Relaxed structures: Pnnm OsP2(010) on Fm-3m Li2Te(111)

7 cells of OsP2(010) on 6 of Li2Te(111), with [10-2] along [1-21]; the film is strained by +2.4% and +2.2% in the plane and −0.3% along its normal. The learned potential PET-MAD placed the film on the substrate, for up to three pairs of terminations. DFT then relaxed up to 6 Å on each side of the interface, with the rest of the substrate held and the rest of the film rigid, and the same atoms of each slab alone.

The interface (60 Li, 56 Os, 112 P and 30 Te atoms), relaxed in r2SCAN+rVV10:
258
Lattice="0 7.9413 0 -13.7547 0 0 0 0 53.76" pbc="T T F"
Li -11.455 1.327 6.735
Li -6.871 1.327 6.735
Li -2.286 1.327 6.735
Li -13.748 5.297 6.735
Li -9.163 5.297 6.735
Li -4.578 5.297 6.735
Te -13.75 2.649 7.403
Te -9.165 2.649 7.403
Te -4.58 2.649 7.403
Te -11.457 6.619 7.403
Te -6.872 6.619 7.403
Te -2.288 6.619 7.403
Li -13.747 0.005 8.369
Li -9.162 0.005 8.369
Li -4.577 0.005 8.369
Li -11.455 3.975 8.369
Li -6.87 3.975 8.369
Li -2.285 3.975 8.369
Li -9.171 2.646 10.214
Li -4.586 2.646 10.214
Li -0.001 2.646 10.214
Li -11.463 6.617 10.214
Li -6.878 6.617 10.214
Li -2.293 6.617 10.214
Te -9.17 0 11.152
Te -4.585 0 11.152
Te 0 0 11.152
Te -11.462 3.971 11.152
Te -6.877 3.971 11.152
Te -2.292 3.971 11.152
Li -11.462 1.324 12.088
Li -6.877 1.324 12.088
Li -2.292 1.324 12.088
Li -9.17 5.294 12.088
Li -4.585 5.294 12.088
Li 0 5.294 12.088
Li -9.17 0 13.96
Li -4.585 0 13.96
Li 0 0 13.96
Li -11.462 3.971 13.96
Li -6.877 3.971 13.96
Li -2.292 3.971 13.96
Te -11.462 1.324 14.896
Te -6.877 1.324 14.896
Te -2.292 1.324 14.896
Te -9.17 5.294 14.896
Te -4.585 5.294 14.896
Te 0 5.294 14.896
Li -9.17 2.647 15.832
Li -4.585 2.647 15.832
Li 0 2.647 15.832
Li -11.462 6.618 15.832
Li -6.877 6.618 15.832
Li -2.292 6.618 15.832
Li -11.462 1.324 17.703
Li -6.877 1.324 17.703
Li -2.292 1.324 17.703
Li -9.17 5.294 17.703
Li -4.585 5.294 17.703
Li 0 5.294 17.703
Te -13.743 2.597 18.564
Te -4.606 2.685 18.582
Te -2.263 6.661 18.601
Te -9.133 2.615 18.681
Te -11.453 6.613 18.706
Te -6.894 6.625 18.729
Li -13.723 7.927 19.334
Li -2.262 3.981 19.376
Li -4.569 0.065 19.521
Li -11.463 3.914 19.471
Li -6.864 3.986 19.681
Li -9.189 7.917 19.72
Li -13.744 2.504 21.366
Li -4.498 2.808 21.387
Li -2.281 6.669 21.419
Li -9.156 2.575 21.518
Li -11.463 6.565 21.642
Li -6.825 6.596 21.643
Te -2.145 4.066 22.015
Te -11.543 3.765 22.143
Te -4.421 0.19 22.239
Te -6.787 3.996 22.599
Te -9.257 7.833 22.778
Li -6.83 1.277 22.955
Te -13.648 7.876 22.965
Li -13.637 5.09 23.146
Li -2.246 1.583 23.158
Li -4.452 5.439 23.226
Li -9.412 4.983 23.276
Li -10.796 1.942 24.014
P -11.095 5.744 25.243
P -7.135 1.25 25.332
P -1.45 2.512 25.296
P -9.193 3.486 25.341
P -3.329 4.782 25.34
P -5.234 6.912 25.334
P -12.845 0.396 25.458
Os -10.576 7.835 26.048
Os -13.038 2.67 26.106
Os -6.91 3.467 26.111
Os -1.116 4.774 26.136
Os -8.806 5.698 26.141
Os -4.916 1.237 26.153
Os -2.958 7 26.173
P -10.605 2.314 26.681
P -0.611 7.031 26.716
P -8.406 0.095 26.764
P -2.614 1.338 26.789
P -4.601 3.564 26.767
P -12.445 4.777 26.755
P -6.521 5.793 26.784
P -5.51 0.74 28.232
P -13.399 1.944 28.188
P -7.498 2.989 28.203
P -1.615 4.193 28.234
P -9.437 5.232 28.212
P -3.549 6.445 28.243
P -11.352 7.537 28.156
Os -11.749 5.303 28.949
Os -13.669 7.606 28.908
Os -7.789 0.726 28.957
Os -1.932 1.903 28.968
Os -9.805 2.975 28.952
Os -3.895 4.152 28.962
Os -5.84 6.399 28.97
P -10.09 0.733 29.678
P -4.204 1.893 29.7
P -12.067 3.034 29.684
P -6.184 4.144 29.687
P -0.259 5.324 29.684
P -8.129 6.409 29.688
P -2.211 7.579 29.694
P -13.052 0.171 31.134
P -7.158 1.306 31.134
P -1.263 2.44 31.134
P -9.123 3.575 31.134
P -3.228 4.709 31.134
P -11.088 5.844 31.134
P -5.193 6.978 31.134
Os -10.759 0.183 31.875
Os -4.865 1.317 31.875
Os -12.725 2.452 31.875
Os -6.83 3.586 31.875
Os -0.935 4.721 31.875
Os -8.795 5.855 31.875
Os -2.9 6.99 31.875
P -8.462 0.186 32.612
P -2.567 1.32 32.612
P -10.427 2.455 32.612
P -4.532 3.589 32.612
P -12.392 4.724 32.612
P -6.497 5.858 32.612
P -0.602 6.993 32.612
P -5.515 0.752 34.072
P -13.374 1.886 34.072
P -7.48 3.021 34.072
P -1.585 4.155 34.072
P -9.445 5.29 34.072
P -3.55 6.424 34.072
P -11.41 7.559 34.072
Os -7.809 0.75 34.811
Os -1.914 1.884 34.811
Os -9.774 3.019 34.811
Os -3.879 4.153 34.811
Os -11.739 5.288 34.811
Os -5.844 6.422 34.811
Os -13.704 7.556 34.811
P -10.105 0.74 35.55
P -4.21 1.874 35.55
P -12.07 3.009 35.55
P -6.175 4.143 35.55
P -0.28 5.278 35.55
P -8.14 6.412 35.55
P -2.245 7.547 35.55
P -13.052 0.171 37.009
P -7.158 1.306 37.009
P -1.263 2.44 37.009
P -9.123 3.575 37.009
P -3.228 4.709 37.009
P -11.088 5.844 37.009
P -5.193 6.978 37.009
Os -10.759 0.183 37.751
Os -4.865 1.317 37.751
Os -12.725 2.452 37.751
Os -6.83 3.586 37.751
Os -0.935 4.721 37.751
Os -8.795 5.855 37.751
Os -2.9 6.99 37.751
P -8.462 0.186 38.488
P -2.567 1.32 38.488
P -10.427 2.455 38.488
P -4.532 3.589 38.488
P -12.392 4.724 38.488
P -6.497 5.858 38.488
P -0.602 6.993 38.488
P -5.515 0.752 39.947
P -13.374 1.886 39.947
P -7.48 3.021 39.947
P -1.585 4.155 39.947
P -9.445 5.29 39.947
P -3.55 6.424 39.947
P -11.41 7.559 39.947
Os -7.809 0.75 40.686
Os -1.914 1.884 40.686
Os -9.774 3.019 40.686
Os -3.879 4.153 40.686
Os -11.739 5.288 40.686
Os -5.844 6.422 40.686
Os -13.704 7.556 40.686
P -10.105 0.74 41.426
P -4.21 1.874 41.426
P -12.07 3.009 41.426
P -6.175 4.143 41.426
P -0.28 5.278 41.426
P -8.14 6.412 41.426
P -2.245 7.547 41.426
P -13.032 0.192 42.882
P -7.137 1.327 42.882
P -1.242 2.461 42.882
P -9.102 3.596 42.882
P -3.207 4.73 42.882
P -11.067 5.865 42.882
P -5.172 6.999 42.882
Os -10.76 0.177 43.61
Os -4.865 1.311 43.61
Os -12.725 2.446 43.61
Os -6.83 3.58 43.61
Os -0.935 4.715 43.61
Os -8.795 5.849 43.61
Os -2.9 6.984 43.61
P -8.453 0.188 44.35
P -2.558 1.322 44.35
P -10.418 2.457 44.35
P -4.523 3.591 44.35
P -12.382 4.726 44.35
P -6.488 5.86 44.35
P -0.593 6.994 44.35
P -5.568 0.707 45.818
P -13.428 1.841 45.818
P -7.533 2.976 45.818
P -1.638 4.11 45.818
P -9.498 5.245 45.818
P -3.603 6.379 45.818
P -11.463 7.513 45.818
Os -7.879 0.688 46.444
Os -1.984 1.823 46.444
Os -9.844 2.957 46.444
Os -3.949 4.092 46.444
Os -11.809 5.226 46.444
Os -5.914 6.361 46.444
Os -0.019 7.495 46.444
P -10.115 0.742 47.212
P -4.22 1.876 47.212
P -12.08 3.01 47.212
P -6.185 4.145 47.212
P -0.29 5.279 47.212
P -8.15 6.414 47.212
P -2.255 7.548 47.212

The strained slab of Pnnm OsP2(010) alone (56 Os and 112 P atoms), relaxed in r2SCAN+rVV10:
168
Lattice="0 7.9413 0 -13.7547 0 0 0 0 35.84" pbc="T T F"
P -12.964 0.202 6.895
P -7.069 1.336 6.895
P -1.174 2.471 6.895
P -9.034 3.605 6.895
P -3.139 4.74 6.895
P -10.999 5.874 6.895
P -5.104 7.009 6.895
Os -10.737 0.146 7.792
Os -4.842 1.28 7.793
Os -12.702 2.415 7.792
Os -6.807 3.549 7.793
Os -0.912 4.684 7.792
Os -8.772 5.818 7.792
Os -2.877 6.953 7.793
P -8.387 0.193 8.367
P -2.492 1.328 8.367
P -10.351 2.462 8.367
P -4.457 3.596 8.367
P -12.316 4.731 8.367
P -6.422 5.865 8.367
P -0.527 7 8.367
P -5.429 0.771 9.859
P -13.288 1.905 9.859
P -7.393 3.039 9.859
P -1.499 4.174 9.859
P -9.358 5.308 9.859
P -3.463 6.443 9.859
P -11.323 7.577 9.859
Os -7.725 0.763 10.589
Os -1.83 1.898 10.589
Os -9.69 3.032 10.589
Os -3.795 4.167 10.589
Os -11.655 5.301 10.589
Os -5.761 6.436 10.589
Os -13.62 7.57 10.589
P -10.007 0.774 11.329
P -4.112 1.908 11.329
P -11.972 3.043 11.329
P -6.077 4.177 11.329
P -0.183 5.312 11.329
P -8.043 6.446 11.329
P -2.147 7.581 11.329
P -12.97 0.185 12.773
P -7.076 1.32 12.773
P -1.181 2.454 12.773
P -9.04 3.589 12.773
P -3.146 4.723 12.773
P -11.005 5.858 12.773
P -5.111 6.992 12.773
Os -10.677 0.197 13.515
Os -4.783 1.331 13.515
Os -12.642 2.466 13.515
Os -6.747 3.6 13.515
Os -0.853 4.735 13.515
Os -8.713 5.869 13.515
Os -2.818 7.004 13.515
P -8.38 0.2 14.252
P -2.485 1.334 14.252
P -10.345 2.469 14.252
P -4.45 3.603 14.252
P -12.31 4.738 14.252
P -6.415 5.872 14.252
P -0.52 7.007 14.252
P -5.433 0.766 15.711
P -13.292 1.9 15.711
P -7.398 3.035 15.711
P -1.503 4.169 15.711
P -9.363 5.304 15.711
P -3.468 6.438 15.711
P -11.328 7.573 15.711
Os -7.727 0.764 16.45
Os -1.832 1.898 16.45
Os -9.692 3.033 16.45
Os -3.797 4.167 16.45
Os -11.657 5.302 16.45
Os -5.762 6.436 16.45
Os -13.622 7.571 16.45
P -10.023 0.754 17.19
P -4.128 1.888 17.19
P -11.988 3.023 17.19
P -6.093 4.157 17.19
P -0.198 5.292 17.19
P -8.058 6.426 17.19
P -2.163 7.561 17.19
P -12.97 0.185 18.649
P -7.076 1.32 18.649
P -1.181 2.454 18.649
P -9.04 3.589 18.649
P -3.146 4.723 18.649
P -11.005 5.858 18.649
P -5.111 6.992 18.649
Os -10.677 0.197 19.39
Os -4.783 1.331 19.39
Os -12.642 2.466 19.39
Os -6.747 3.6 19.39
Os -0.853 4.735 19.39
Os -8.713 5.869 19.39
Os -2.818 7.004 19.39
P -8.38 0.2 20.127
P -2.485 1.334 20.127
P -10.345 2.469 20.127
P -4.45 3.603 20.127
P -12.31 4.738 20.127
P -6.415 5.872 20.127
P -0.52 7.007 20.127
P -5.433 0.766 21.587
P -13.292 1.9 21.587
P -7.398 3.035 21.587
P -1.503 4.169 21.587
P -9.363 5.304 21.587
P -3.468 6.438 21.587
P -11.328 7.573 21.587
Os -7.727 0.764 22.326
Os -1.832 1.898 22.326
Os -9.692 3.033 22.326
Os -3.797 4.167 22.326
Os -11.657 5.302 22.326
Os -5.762 6.436 22.326
Os -13.622 7.571 22.326
P -10.023 0.754 23.065
P -4.128 1.888 23.065
P -11.988 3.023 23.065
P -6.093 4.157 23.065
P -0.198 5.292 23.065
P -8.058 6.426 23.065
P -2.163 7.561 23.065
P -12.95 0.206 24.522
P -7.055 1.341 24.522
P -1.16 2.475 24.522
P -9.02 3.61 24.522
P -3.125 4.744 24.522
P -10.985 5.879 24.522
P -5.09 7.013 24.522
Os -10.678 0.191 25.249
Os -4.783 1.325 25.249
Os -12.643 2.46 25.249
Os -6.748 3.594 25.249
Os -0.853 4.729 25.249
Os -8.713 5.863 25.249
Os -2.818 6.998 25.249
P -8.37 0.202 25.989
P -2.476 1.336 25.989
P -10.335 2.471 25.989
P -4.441 3.605 25.989
P -12.3 4.74 25.989
P -6.406 5.874 25.989
P -0.511 7.008 25.989
P -5.486 0.721 27.458
P -13.346 1.855 27.458
P -7.451 2.99 27.458
P -1.556 4.124 27.458
P -9.416 5.259 27.458
P -3.521 6.393 27.458
P -11.381 7.528 27.458
Os -7.797 0.702 28.084
Os -1.902 1.837 28.084
Os -9.762 2.971 28.084
Os -3.867 4.106 28.084
Os -11.727 5.24 28.084
Os -5.832 6.375 28.084
Os -13.692 7.509 28.084
P -10.033 0.756 28.851
P -4.138 1.89 28.851
P -11.998 3.024 28.851
P -6.103 4.159 28.851
P -0.208 5.293 28.851
P -8.068 6.428 28.851
P -2.173 7.562 28.851
